Relaxed structures from a DFT study of As on Si's site next to B on Si's site in SiO2 (P3221)

They can include metastable forms and reference structures, such as a clean host or a free molecule. Learned potentials proposed many of the starting structures, and made any amorphous part.

A periodic cell (AsBO96Si46, charge +1, net moment 1 μB), relaxed in HSE06:
144
Lattice="-12.4556 4.3147 0 -2.4911 -12.9442 0 7.4733 4.3147 10.9336" pbc="T T T"
Si -8.684 -6.412 0.028
Si -11.133 -2.057 0
Si -1.165 -2.008 0.016
Si -8.666 2.261 0.023
O -4.741 -10.421 0.672
O -2.233 -6.195 0.669
O -12.226 -6.034 0.686
O -9.702 -1.786 0.681
O -4.736 -1.787 0.692
O -12.197 2.563 0.726
O -7.243 2.558 0.711
O -7.261 -6.211 0.75
O -4.751 -6.966 0.965
O -9.783 -6.84 1.137
O -12.186 -2.523 1.132
O -7.222 -2.538 1.116
O -2.236 -2.47 1.126
O -9.723 1.79 1.144
O -4.745 1.815 1.106
O -2.282 -11.224 1.164
Si -6.124 -6.665 1.798
Si -1.16 -6.59 1.82
Si -8.648 -2.258 1.807
Si -3.674 -2.241 1.814
Si -11.151 2.052 1.844
Si -6.17 2.068 1.813
Si -3.758 -10.868 1.852
Si -11.168 -6.546 1.877
O -1.637 -7.957 2.527
O -11.736 -7.885 2.536
O -9.157 -3.618 2.504
O -4.126 -3.621 2.506
O 0.803 -3.63 2.525
O -6.654 0.696 2.497
O -6.551 -8.011 2.579
O -1.749 0.74 2.577
O -3.544 -9.693 2.911
O -5.907 -5.482 2.867
O -1.066 -5.42 2.922
O -8.518 -1.106 2.928
O -3.589 -1.091 2.941
O -6.027 3.216 2.934
O -11.052 -5.362 2.952
O 1.43 -1.119 2.976
Si -2.59 -8.618 3.648
Si -5.054 -4.336 3.613
Si -0.129 -4.321 3.647
Si -7.568 -0.009 3.623
Si -7.567 -8.657 3.665
Si -10.064 -4.281 3.657
Si -2.676 -0.001 3.683
Si -10.106 4.305 3.686
O -8.498 -7.51 4.3
O -3.529 -7.515 4.338
O -6.027 -3.258 4.318
O -1.077 -3.217 4.339
O -8.495 1.089 4.348
O -10.934 -3.167 4.416
O -3.635 1.061 4.42
O 1.412 1.068 4.42
O -9.118 -5.012 4.731
O -6.613 -0.715 4.714
O -1.675 -9.34 4.752
O -4.131 -4.999 4.757
O 0.801 -4.999 4.776
O -1.717 -0.7 4.766
O -9.115 3.611 4.752
O -4.255 3.567 4.855
Si -8.65 -6.378 5.438
Si -6.166 -2.089 5.425
Si -3.659 -6.364 5.464
Si 1.334 -6.323 5.527
Si -1.214 -2.064 5.456
Si -8.691 2.226 5.467
Si 1.283 2.258 5.503
Si -3.778 2.196 5.556
O -7.236 -6.126 6.164
O -2.237 -6.117 6.172
O -4.758 -1.828 6.171
O 0.201 -1.771 6.158
O 2.706 2.536 6.199
O -9.739 -1.67 6.291
O -7.314 2.466 6.268
O -2.354 2.461 6.252
O 2.656 -2.563 6.529
O -7.258 -2.513 6.53
O -7.248 6.093 6.526
O -4.736 -6.827 6.575
O 0.251 -6.829 6.613
O -2.264 -2.537 6.586
O 0.192 1.835 6.605
O -4.852 1.708 6.68
Si -6.164 -6.584 7.273
Si -1.184 -6.59 7.299
Si -3.68 -2.257 7.287
Si 1.261 -2.26 7.265
Si -8.61 -2.171 7.339
Si -1.226 2.056 7.331
Si 3.813 2.068 7.275
Si -6.248 2.078 7.394
O -1.686 -7.958 7.986
O 3.347 -7.851 8.039
O -4.153 -3.611 8.03
O 0.75 -3.603 7.99
O -1.638 0.674 8.048
O 3.331 0.708 7.989
O -4.145 5.007 8.003
O -6.777 0.789 8.288
O -6.04 -5.416 8.39
O -1.08 -5.444 8.431
O -3.554 -1.1 8.407
O 1.446 -1.101 8.371
O -1.108 3.232 8.426
O 4.004 3.225 8.38
O -6.074 3.281 8.434
O -8.315 -1.075 8.485
Si 2.406 -8.598 9.108
Si -5.087 -4.346 9.096
Si -0.151 -4.323 9.113
B -7.595 -0.077 9.121
Si -2.599 -0.018 9.136
Si 2.402 -0.021 9.08
Si -5.086 4.348 9.133
Si -0.129 4.31 9.114
O 3.999 -3.312 9.679
O -6.114 -3.208 9.748
O 1.421 -7.532 9.81
O -1.108 -3.255 9.848
O -3.546 1.083 9.833
O -1.038 5.438 9.829
O -6.002 5.465 9.836
O 1.483 1.044 9.854
O 3.379 -0.787 10.126
O 0.83 -4.995 10.208
O -4.166 3.615 10.232
O 0.811 3.582 10.203
O 5.833 3.673 10.241
O -4.221 -4.994 10.277
O -1.683 -0.729 10.26
O -6.732 -0.562 10.264
Si 1.29 -6.367 10.909
Si 3.841 -2.119 10.873
As -6.239 -2.006 10.905
Si 1.316 2.236 10.929

A periodic cell (AsBO96Si46), relaxed in HSE06:
144
Lattice="-12.4556 4.3147 0 -2.4911 -12.9442 0 7.4733 4.3147 10.9336" pbc="T T T"
Si -6.139 -10.687 0.006
Si -8.632 -6.406 0.035
Si -6.176 -2.065 0.001
Si -8.657 2.273 0.015
O -12.098 -6.177 0.649
O -2.251 -6.209 0.593
O -4.692 -10.476 0.693
O -7.203 -6.141 0.721
O -9.723 -1.777 0.694
O -4.752 -1.801 0.702
O -12.208 2.517 0.67
O -7.226 2.55 0.698
O -4.721 -6.932 1.016
O -12.202 -2.523 1.118
O -7.241 -2.531 1.119
O -2.252 -2.479 1.104
O -9.719 1.81 1.137
O -4.72 1.836 1.134
O -2.187 -11.237 1.238
O -9.667 -6.884 1.184
Si -6.096 -6.621 1.796
Si -1.203 -6.584 1.756
Si -8.664 -2.246 1.815
Si -3.675 -2.236 1.818
Si -11.163 2.061 1.809
Si -6.157 2.084 1.816
Si -3.672 -10.887 1.862
Si -11.094 -6.617 1.863
O -11.652 -7.951 2.547
O -6.579 -7.968 2.549
O -1.654 -7.921 2.535
O -9.164 -3.606 2.519
O 0.806 -3.614 2.515
O -6.652 0.715 2.498
O -4.137 -3.587 2.558
O -1.662 0.717 2.597
O -1.11 -5.379 2.833
O -3.537 -9.696 2.93
O -5.93 -5.452 2.899
O -11.012 -5.426 2.94
O -8.521 -1.087 2.926
O -3.555 -1.065 2.918
O 1.39 -1.086 2.919
O -6.029 3.237 2.935
Si -7.557 -8.632 3.65
Si -2.596 -8.6 3.647
Si -10.076 -4.31 3.644
Si -5.072 -4.316 3.65
Si -0.161 -4.324 3.595
Si -7.567 0.009 3.622
Si -10.129 4.313 3.648
Si -2.627 0.003 3.678
O -8.485 -7.499 4.318
O -1.089 -3.225 4.321
O -8.494 1.106 4.349
O 1.401 1.114 4.344
O -3.538 -7.508 4.359
O -6.051 -3.252 4.37
O -11.019 -3.229 4.367
O -3.578 1.088 4.388
O -9.125 -4.999 4.746
O 0.752 -5.045 4.711
O -6.602 -0.699 4.7
O -1.67 -9.307 4.761
O -4.145 -4.991 4.786
O -1.711 -0.717 4.789
O -9.21 3.609 4.762
O -4.197 3.596 4.806
Si -8.647 -6.365 5.449
Si -3.674 -6.361 5.485
Si 1.291 -6.366 5.459
Si -6.166 -2.053 5.454
Si -1.205 -2.09 5.461
Si -3.747 2.222 5.522
Si -8.675 2.262 5.457
Si 1.283 2.268 5.468
O 0.227 -1.827 6.146
O -7.241 -6.096 6.185
O -2.256 -6.107 6.203
O -4.734 -1.814 6.157
O -9.749 -1.734 6.156
O 2.708 2.509 6.171
O -7.272 2.603 6.162
O -2.336 2.475 6.255
O -7.245 6.095 6.532
O -4.752 -6.832 6.59
O 0.238 -6.835 6.588
O -2.256 -2.566 6.591
O 2.716 -2.552 6.563
O -7.253 -2.422 6.583
O -4.843 1.736 6.603
O 0.198 1.821 6.571
Si -6.177 -6.58 7.295
Si -1.178 -6.577 7.307
Si -3.676 -2.26 7.286
Si 1.301 -2.255 7.271
Si -8.662 -2.097 7.301
Si -6.266 2.052 7.304
Si -1.207 2.052 7.323
Si 3.81 2.082 7.269
O -6.891 0.719 7.946
O -1.667 -7.941 8.008
O -4.185 -3.6 8.027
O 0.812 -3.598 8.009
O 3.34 0.748 8.033
O -4.182 5.002 7.99
O 3.342 -7.763 8.062
O -1.611 0.676 8.056
O 1.448 -1.059 8.341
O 3.996 3.291 8.317
O -6.038 -5.427 8.42
O -1.028 -5.429 8.429
O 3.886 -5.209 8.364
O -3.52 -1.098 8.392
O -6.062 3.2 8.418
O -1.068 3.228 8.419
B 4.514 -4.038 8.722
Si 2.409 -8.571 9.093
Si -5.109 -4.322 9.122
Si -0.091 -4.322 9.128
Si -2.583 -0.021 9.137
Si 2.385 0.009 9.102
Si -5.116 4.3 9.107
Si -0.12 4.321 9.124
O 3.869 -3.204 9.603
O 1.418 -7.549 9.846
O -6.124 -3.232 9.806
O -3.522 1.088 9.825
O 1.432 1.095 9.818
O -6.049 5.408 9.812
O -1.048 5.441 9.823
O -1.046 -3.247 9.853
O 0.871 -5.005 10.228
O 3.295 -0.724 10.208
O -4.168 3.611 10.214
O 0.806 3.618 10.24
O 5.831 3.632 10.185
O -4.188 -4.986 10.261
O -1.687 -0.74 10.272
O -6.665 -0.537 10.355
Si 3.801 -2.142 10.803
As -6.189 -1.954 10.931
Si -3.673 2.254 10.926
Si 6.288 2.268 10.908

A periodic cell (AsBO96Si46), relaxed in HSE06:
144
Lattice="-12.4556 4.3147 0 -2.4911 -12.9442 0 7.4733 4.3147 10.9336" pbc="T T T"
Si -8.66 -6.388 0.027
Si -8.668 2.273 0.01
O -4.741 -10.429 0.697
O -7.241 -6.155 0.74
O -2.264 -6.173 0.674
O -12.181 -6.059 0.652
O -9.718 -1.784 0.689
O -4.75 -1.793 0.699
O -12.213 2.518 0.694
O -7.246 2.566 0.703
O -4.742 -6.935 1.02
O -2.244 -11.173 1.147
O -9.747 -6.83 1.143
O -12.203 -2.511 1.126
O -7.236 -2.534 1.114
O -2.254 -2.495 1.104
O -9.727 1.797 1.127
O -4.75 1.822 1.102
Si -3.712 -10.86 1.843
Si -6.113 -6.626 1.799
Si -1.191 -6.576 1.798
Si -8.66 -2.253 1.811
Si -3.676 -2.239 1.813
Si -11.159 2.052 1.822
Si -6.173 2.079 1.808
Si -11.154 -6.549 1.853
O -11.71 -7.891 2.522
O -1.635 -7.94 2.54
O -9.161 -3.612 2.514
O 0.814 -3.623 2.528
O -6.665 0.707 2.486
O -6.591 -7.97 2.56
O -4.141 -3.589 2.551
O -1.667 0.728 2.566
O -3.534 -9.694 2.925
O -5.943 -5.451 2.895
O -11.051 -5.37 2.94
O -1.072 -5.407 2.909
O -8.523 -1.098 2.926
O -3.552 -1.062 2.908
O 1.42 -1.099 2.934
O -6.031 3.223 2.931
Si -5.075 -4.32 3.641
Si -0.132 -4.32 3.636
Si -7.57 0.001 3.62
Si -7.572 -8.64 3.654
Si -2.584 -8.611 3.652
Si -10.075 -4.288 3.655
Si -2.629 0.015 3.658
Si -10.103 4.308 3.658
O -8.515 -7.517 4.316
O -1.074 -3.214 4.334
O -8.5 1.094 4.345
O -3.527 -7.518 4.359
O -6.046 -3.252 4.362
O -10.957 -3.179 4.409
O -3.577 1.102 4.368
O 1.415 1.076 4.389
O -9.134 -5.017 4.735
O -6.602 -0.704 4.696
O -9.128 3.61 4.73
O -1.665 -9.334 4.757
O -4.145 -5.001 4.773
O 0.796 -5.004 4.763
O -1.706 -0.7 4.766
O -4.216 3.596 4.815
Si -8.657 -6.378 5.446
Si -3.671 -6.365 5.478
Si 1.331 -6.327 5.515
Si -6.17 -2.059 5.45
Si -1.205 -2.065 5.457
Si -8.662 2.244 5.463
Si -3.75 2.222 5.52
Si 1.289 2.252 5.488
O -7.239 -6.115 6.164
O -2.252 -6.109 6.192
O -4.74 -1.811 6.158
O 0.215 -1.783 6.152
O -7.271 2.509 6.217
O -2.325 2.489 6.225
O 2.711 2.51 6.191
O -9.738 -1.68 6.261
O 2.683 -2.537 6.532
O -7.243 6.096 6.546
O -4.748 -6.834 6.586
O 0.245 -6.819 6.605
O -7.254 -2.456 6.567
O -2.259 -2.538 6.584
O -4.819 1.721 6.616
O 0.2 1.821 6.591
Si -6.18 -6.587 7.281
Si -1.181 -6.573 7.305
Si -3.678 -2.252 7.282
Si 1.286 -2.248 7.266
Si -1.218 2.063 7.313
Si 3.811 2.068 7.286
Si -8.622 -2.116 7.362
Si -6.242 1.982 7.356
O -1.668 -7.941 8.001
O 3.35 -7.822 8.041
O -4.169 -3.608 8.013
O 0.775 -3.593 7.989
O -6.762 0.644 8.048
O -1.649 0.69 8.035
O 3.342 0.721 8.027
O -4.179 5 7.989
O -6.046 -5.42 8.398
O -1.065 -5.42 8.427
O -3.535 -1.106 8.408
O 1.441 -1.074 8.356
O -6.047 3.183 8.427
O -1.085 3.238 8.411
O 3.989 3.259 8.355
O 4.037 -5.329 8.498
B -7.688 0.103 8.979
Si 2.413 -8.588 9.097
Si -5.104 -4.328 9.095
Si -0.125 -4.308 9.115
Si -2.599 -0.01 9.131
Si 2.4 -0.02 9.108
Si -5.112 4.295 9.106
Si -0.122 4.319 9.115
O 3.978 -3.28 9.695
O 1.432 -7.537 9.828
O -6.115 -3.203 9.757
O -1.077 -3.235 9.849
O -3.542 1.087 9.833
O 1.457 1.071 9.833
O -6.038 5.412 9.811
O -1.041 5.445 9.818
O 0.836 -4.997 10.211
O 3.318 -0.772 10.189
O -6.667 -0.501 10.224
O -4.158 3.62 10.22
O 0.803 3.599 10.221
O 5.831 3.634 10.207
O -4.215 -4.986 10.258
O -1.674 -0.712 10.252
Si 3.823 -2.173 10.83
Si 1.304 -6.362 10.918
As -6.221 -1.93 10.862
Si 1.304 2.24 10.929
Si -3.675 2.26 10.931
Si 6.29 2.262 10.916

A periodic cell (AsBO96Si46, charge +1, net moment 1 μB), relaxed in DD-r2SCAN (41.7% exact exchange):
144
Lattice="-12.2604 4.2471 0 -2.4521 -12.7414 0 7.3562 4.2471 10.7833" pbc="T T T"
Si -8.538 -6.265 0.013
Si -3.59 -6.252 0.016
Si -6.055 -2.006 0.005
Si -1.146 -1.981 -0.001
Si -8.523 2.252 0.012
O -4.641 -10.226 0.637
O -11.992 -5.933 0.638
O -9.512 -1.753 0.648
O -7.107 -6.077 0.694
O -2.163 -6.058 0.657
O -4.618 -1.749 0.65
O -11.973 2.505 0.665
O -7.089 2.519 0.657
O -2.211 -10.988 1.135
O -4.647 -6.82 1.05
O -9.585 -6.719 1.144
O -11.959 -2.481 1.145
O -2.166 -2.462 1.135
O -4.636 1.79 1.132
O -7.066 -2.478 1.151
O -9.531 1.769 1.154
Si -3.688 -10.708 1.812
Si -6.057 -6.553 1.801
Si -10.983 -6.457 1.843
Si -1.126 -6.503 1.811
Si -8.506 -2.236 1.797
Si -3.605 -2.235 1.788
Si -10.97 2.002 1.81
Si -6.075 2.013 1.79
O -1.642 -7.876 2.447
O -9.031 -3.6 2.444
O -4.103 -3.614 2.427
O -6.59 0.643 2.425
O -6.521 -7.908 2.502
O -11.567 -7.796 2.455
O 0.771 -3.607 2.46
O -1.721 0.676 2.469
O -3.517 -9.586 2.919
O -5.894 -5.411 2.902
O -1.059 -5.381 2.944
O -10.91 -5.307 2.94
O -8.424 -1.124 2.943
O -3.535 -1.125 2.937
O -5.982 3.121 2.938
O 1.377 -1.126 2.952
Si -7.503 -8.52 3.62
Si -2.582 -8.478 3.599
Si -5.02 -4.252 3.575
Si -9.939 -4.208 3.61
Si -0.146 -4.244 3.609
Si -7.492 0.004 3.583
Si -2.637 0.005 3.612
Si -9.975 4.246 3.624
O -8.422 -7.361 4.218
O -3.504 -7.342 4.227
O -5.958 -3.134 4.225
O -1.087 -3.121 4.248
O -10.798 -3.066 4.312
O -8.407 1.126 4.254
O -3.574 1.107 4.285
O 1.359 1.11 4.298
O -1.68 -9.135 4.735
O -9.016 -4.893 4.717
O -4.104 -4.87 4.733
O -6.545 -0.638 4.703
O -1.689 -0.631 4.728
O -9.004 3.608 4.723
O 0.778 -4.86 4.761
O -4.2 3.567 4.805
Si -8.513 -6.256 5.373
Si -3.599 -6.236 5.386
Si -6.054 -2.007 5.361
Si -1.171 -1.993 5.38
Si -8.521 2.236 5.399
Si 1.277 2.252 5.418
Si 1.325 -6.194 5.453
Si -3.685 2.198 5.454
O -7.077 -6.029 6.033
O -2.164 -6.014 6.045
O -4.625 -1.774 6.043
O 0.266 -1.74 6.024
O -7.11 2.449 6.113
O -2.241 2.448 6.089
O 2.718 2.502 6.056
O -9.535 -1.646 6.171
O -4.621 -6.729 6.516
O -7.082 -2.471 6.494
O -2.17 -2.468 6.538
O 2.695 -2.488 6.513
O -7.084 6.003 6.502
O 0.288 -6.712 6.558
O -4.692 1.684 6.595
O 0.251 1.798 6.555
Si -6.063 -6.513 7.168
Si -1.16 -6.498 7.194
Si -8.461 -2.171 7.243
Si -3.606 -2.232 7.184
Si 1.264 -2.24 7.167
Si -1.19 2.007 7.211
Si 3.754 2.02 7.177
Si -6.119 1.963 7.272
O -1.684 -7.863 7.839
O 0.726 -3.588 7.833
O 3.228 0.662 7.835
O -4.122 4.877 7.843
O 3.265 -7.782 7.885
O -4.112 -3.598 7.856
O -1.659 0.629 7.871
O -6.691 0.658 7.998
O -5.971 -5.377 8.306
O -1.097 -5.38 8.341
O -3.532 -1.126 8.344
O 1.376 -1.123 8.311
O -1.109 3.139 8.339
O 3.884 3.142 8.308
O 4.046 -5.369 8.433
O -5.986 3.124 8.368
B -7.387 -0.124 8.887
Si 2.33 -8.468 8.984
Si -5.03 -4.28 8.955
Si -0.178 -4.242 8.978
Si -2.594 -0.003 9
Si 2.314 -0.008 8.955
Si -0.157 4.248 8.984
Si -5.045 4.252 8.993
O 1.378 -7.366 9.645
O 3.843 -3.231 9.592
O -6.022 -3.115 9.572
O -5.954 5.393 9.644
O -1.06 5.393 9.647
O -1.11 -3.138 9.66
O -3.518 1.122 9.655
O 1.417 1.081 9.69
O 3.296 -0.717 10.024
O 0.779 -4.868 10.102
O -1.678 -0.649 10.145
O -6.587 -0.502 10.079
O -4.118 3.616 10.132
O 0.774 3.584 10.105
O 5.707 3.636 10.13
O -4.169 -4.871 10.154
As -6.113 -1.934 10.725
Si 1.27 -6.234 10.763
Si -3.592 2.256 10.782

A periodic cell (AsBO96Si46), relaxed in DD-r2SCAN (41.7% exact exchange):
144
Lattice="-12.2604 4.2471 0 -2.4521 -12.7414 0 7.3562 4.2471 10.7833" pbc="T T T"
Si -8.518 -6.256 0.015
Si -8.522 2.26 0.002
O -2.183 -6.066 0.634
O -11.968 -5.956 0.614
O -9.522 -1.755 0.641
O -4.625 -1.76 0.646
O -11.974 2.489 0.646
O -4.634 -10.249 0.653
O -7.087 -6.056 0.683
O -7.089 2.529 0.651
O -4.623 -6.834 1.04
O -2.181 -10.978 1.138
O -9.562 -6.714 1.147
O -11.968 -2.476 1.144
O -7.075 -2.487 1.136
O -2.168 -2.455 1.125
O -9.53 1.769 1.142
O -4.634 1.79 1.122
Si -3.652 -10.709 1.81
Si -10.976 -6.459 1.822
Si -6.011 -6.546 1.768
Si -1.159 -6.496 1.774
Si -8.512 -2.238 1.785
Si -3.604 -2.228 1.784
Si -10.971 2.001 1.794
Si -6.07 2.021 1.78
O -11.547 -7.802 2.446
O -9.035 -3.598 2.441
O -6.59 0.651 2.408
O -6.523 -7.888 2.48
O -1.634 -7.865 2.46
O -4.099 -3.582 2.465
O 0.775 -3.604 2.453
O -1.669 0.67 2.477
O -3.503 -9.591 2.928
O -5.882 -5.407 2.891
O -1.074 -5.37 2.913
O -10.908 -5.314 2.93
O -8.421 -1.12 2.925
O -3.525 -1.093 2.909
O 1.378 -1.12 2.93
O -5.971 3.127 2.929
Si -7.488 -8.506 3.6
Si -2.572 -8.477 3.599
Si -5.024 -4.253 3.583
Si -0.155 -4.25 3.588
Si -9.943 -4.215 3.603
Si -7.485 0.003 3.568
Si -2.616 0.015 3.601
Si -9.966 4.245 3.607
O -8.417 -7.362 4.216
O -1.087 -3.123 4.234
O -8.399 1.124 4.239
O -3.499 -7.357 4.252
O -5.974 -3.155 4.254
O -10.804 -3.077 4.309
O -3.546 1.129 4.262
O 1.368 1.107 4.284
O -1.662 -9.138 4.734
O -9.017 -4.899 4.709
O -4.105 -4.879 4.738
O 0.766 -4.872 4.739
O -6.529 -0.645 4.672
O -1.698 -0.641 4.732
O -9.002 3.602 4.705
O -4.174 3.585 4.78
Si -8.509 -6.258 5.369
Si -3.6 -6.241 5.395
Si 1.329 -6.194 5.442
Si -6.06 -2.002 5.371
Si -1.173 -2.005 5.376
Si -8.511 2.234 5.388
Si -3.675 2.214 5.437
Si 1.285 2.244 5.411
O -7.074 -6.025 6.03
O -4.617 -1.775 6.029
O 0.261 -1.752 6.02
O -2.166 -6.01 6.056
O -9.532 -1.638 6.145
O -7.103 2.459 6.093
O -2.233 2.461 6.084
O 2.722 2.475 6.062
O -4.622 -6.726 6.531
O -2.174 -2.489 6.529
O 2.69 -2.494 6.482
O -7.087 -2.428 6.512
O 0.25 1.79 6.539
O -7.077 6 6.5
O 0.291 -6.707 6.553
O -4.685 1.697 6.561
Si -6.068 -6.507 7.174
Si -1.151 -6.49 7.198
Si -3.609 -2.236 7.177
Si 1.275 -2.238 7.162
Si -1.185 2.009 7.203
Si 3.765 2.011 7.187
Si -8.467 -2.104 7.266
Si -6.124 1.925 7.256
O -1.669 -7.857 7.844
O 0.733 -3.584 7.83
O -4.129 4.881 7.842
O 3.271 -7.743 7.884
O -4.125 -3.596 7.852
O -6.654 0.586 7.908
O -1.658 0.637 7.868
O 3.259 0.662 7.87
O -5.982 -5.37 8.31
O -1.084 -5.373 8.343
O -3.514 -1.131 8.333
O 1.38 -1.103 8.281
O -5.976 3.099 8.346
O -1.094 3.144 8.329
O 3.896 3.163 8.287
O 3.973 -5.297 8.433
B -7.553 0.077 8.881
Si 2.344 -8.45 8.971
Si -5.049 -4.261 8.96
Si -0.161 -4.236 8.981
Si -2.591 -0.004 8.996
Si 2.331 -0.025 8.98
Si -5.058 4.232 8.979
Si -0.147 4.251 8.983
O 3.909 -3.2 9.53
O -6.027 -3.105 9.582
O -5.966 5.376 9.633
O -1.052 5.396 9.641
O 1.382 -7.369 9.65
O -1.096 -3.132 9.662
O -3.515 1.118 9.651
O 1.409 1.092 9.661
O -4.17 -4.869 10.142
O 0.783 -4.87 10.108
O 3.243 -0.73 10.08
O -1.671 -0.647 10.14
O -6.577 -0.456 10.1
O -4.119 3.612 10.12
O 0.773 3.586 10.109
O 5.716 3.628 10.107
Si 3.778 -2.124 10.678
As -6.115 -1.878 10.703
Si 1.287 -6.231 10.765
Si 1.298 2.231 10.776
Si -3.607 2.251 10.778
Si 6.206 2.256 10.764

A periodic cell (AsBO96Si46, charge +1, net moment 1 μB), relaxed in r2SCAN:
144
Lattice="-12.2978 4.2601 0 -2.4596 -12.7802 0 7.3787 4.2601 10.8319" pbc="T T T"
Si -8.558 -6.277 0.012
Si -10.979 -1.99 0
Si -6.061 -2.008 0.003
Si -1.138 -1.952 0.005
Si -8.54 2.269 0.019
O -4.618 -10.262 0.617
O -2.145 -6.098 0.612
O -11.982 -5.943 0.609
O -9.514 -1.752 0.626
O -4.599 -1.744 0.628
O -11.973 2.541 0.646
O -7.079 2.535 0.643
O -7.095 -6.087 0.661
O -4.625 -6.885 1.043
O -2.176 -11.058 1.197
O -9.578 -6.759 1.177
O -11.967 -2.507 1.173
O -7.058 -2.497 1.177
O -2.135 -2.459 1.17
O -9.531 1.766 1.19
O -4.615 1.79 1.175
Si -3.688 -10.757 1.827
Si -6.052 -6.597 1.782
Si -1.133 -6.543 1.802
Si -8.524 -2.257 1.801
Si -3.604 -2.246 1.796
Si -10.998 2.002 1.82
Si -6.084 2.009 1.805
Si -11.006 -6.493 1.851
O -11.607 -7.854 2.441
O -1.647 -7.935 2.441
O -9.059 -3.643 2.432
O -4.108 -3.646 2.418
O 0.76 -3.643 2.441
O -6.608 0.614 2.417
O -6.545 -7.964 2.481
O -1.732 0.646 2.467
O -5.902 -5.458 2.914
O -3.554 -9.637 2.965
O -1.099 -5.413 2.954
O -10.959 -5.348 2.978
O -8.472 -1.148 2.975
O -3.578 -1.142 2.976
O 1.353 -1.148 2.996
O -6.025 3.112 2.983
Si -7.534 -8.542 3.632
Si -2.601 -8.505 3.618
Si -5.036 -4.27 3.583
Si -0.173 -4.261 3.609
Si -9.977 -4.224 3.625
Si -7.526 -0.001 3.597
Si -2.661 0.002 3.634
Si -10.024 4.264 3.639
O -8.462 -7.361 4.215
O -3.535 -7.346 4.225
O -6.002 -3.141 4.217
O -1.128 -3.119 4.234
O -8.453 1.148 4.245
O -10.854 -3.06 4.304
O -3.614 1.125 4.29
O 1.338 1.139 4.292
O -6.575 -0.621 4.749
O -1.69 -9.13 4.789
O -9.042 -4.876 4.765
O -4.117 -4.856 4.776
O 0.758 -4.853 4.79
O -1.706 -0.611 4.778
O -4.212 3.611 4.848
O -9.044 3.65 4.766
Si -8.528 -6.263 5.399
Si -3.597 -6.243 5.409
Si -6.073 -2.017 5.381
Si -1.176 -2.001 5.4
Si -8.556 2.253 5.415
Si 1.289 2.272 5.447
Si 1.329 -6.202 5.47
Si -3.687 2.22 5.476
O -7.065 -6.038 6.039
O -2.137 -6.018 6.048
O -4.622 -1.778 6.049
O 0.288 -1.755 6.021
O -7.117 2.476 6.111
O -2.223 2.464 6.1
O 2.756 2.514 6.067
O -9.544 -1.626 6.168
O -7.089 -2.496 6.541
O -4.6 -6.755 6.572
O 0.317 -6.747 6.608
O -2.156 -2.497 6.587
O 2.724 -2.516 6.556
O -4.691 1.693 6.646
O 0.28 1.791 6.61
O -7.073 6.011 6.557
Si -6.065 -6.536 7.202
Si -1.155 -6.529 7.227
Si -3.615 -2.254 7.218
Si 1.269 -2.266 7.196
Si -1.184 2 7.249
Si 3.777 2.012 7.215
Si -8.49 -2.168 7.275
Si -6.133 2.013 7.296
O -1.697 -7.915 7.85
O 0.727 -3.636 7.849
O 3.257 -7.81 7.903
O -4.128 -3.639 7.877
O -1.665 0.6 7.888
O 3.245 0.629 7.854
O -4.12 4.869 7.865
O -6.721 0.693 8.065
O -6.011 -5.409 8.371
O -1.118 -5.421 8.406
O -3.569 -1.142 8.394
O 1.349 -1.14 8.354
O -1.134 3.13 8.403
O 3.879 3.134 8.373
O -6.034 3.168 8.411
O 4.043 -5.369 8.476
Si 2.319 -8.483 9.029
Si -5.058 -4.291 9.007
Si -0.189 -4.259 9.023
B -7.535 -0.033 9.014
Si -2.617 -0.004 9.041
Si 2.316 -0.026 8.996
Si -5.062 4.291 9.045
Si -0.167 4.26 9.027
O 3.886 -3.246 9.573
O -6.08 -3.113 9.589
O 1.344 -7.368 9.672
O -1.139 -3.13 9.677
O -3.553 1.148 9.668
O 1.409 1.09 9.714
O -1.082 5.424 9.676
O -5.983 5.455 9.668
O 3.293 -0.732 10.087
O -4.184 -4.858 10.229
O 0.773 -4.852 10.183
O -1.697 -0.627 10.217
O -6.629 -0.46 10.183
O 0.779 3.618 10.168
O -4.143 3.654 10.208
O 5.72 3.696 10.203
Si 1.283 -6.241 10.821
Si 3.802 -2.09 10.77
As -6.133 -1.925 10.782
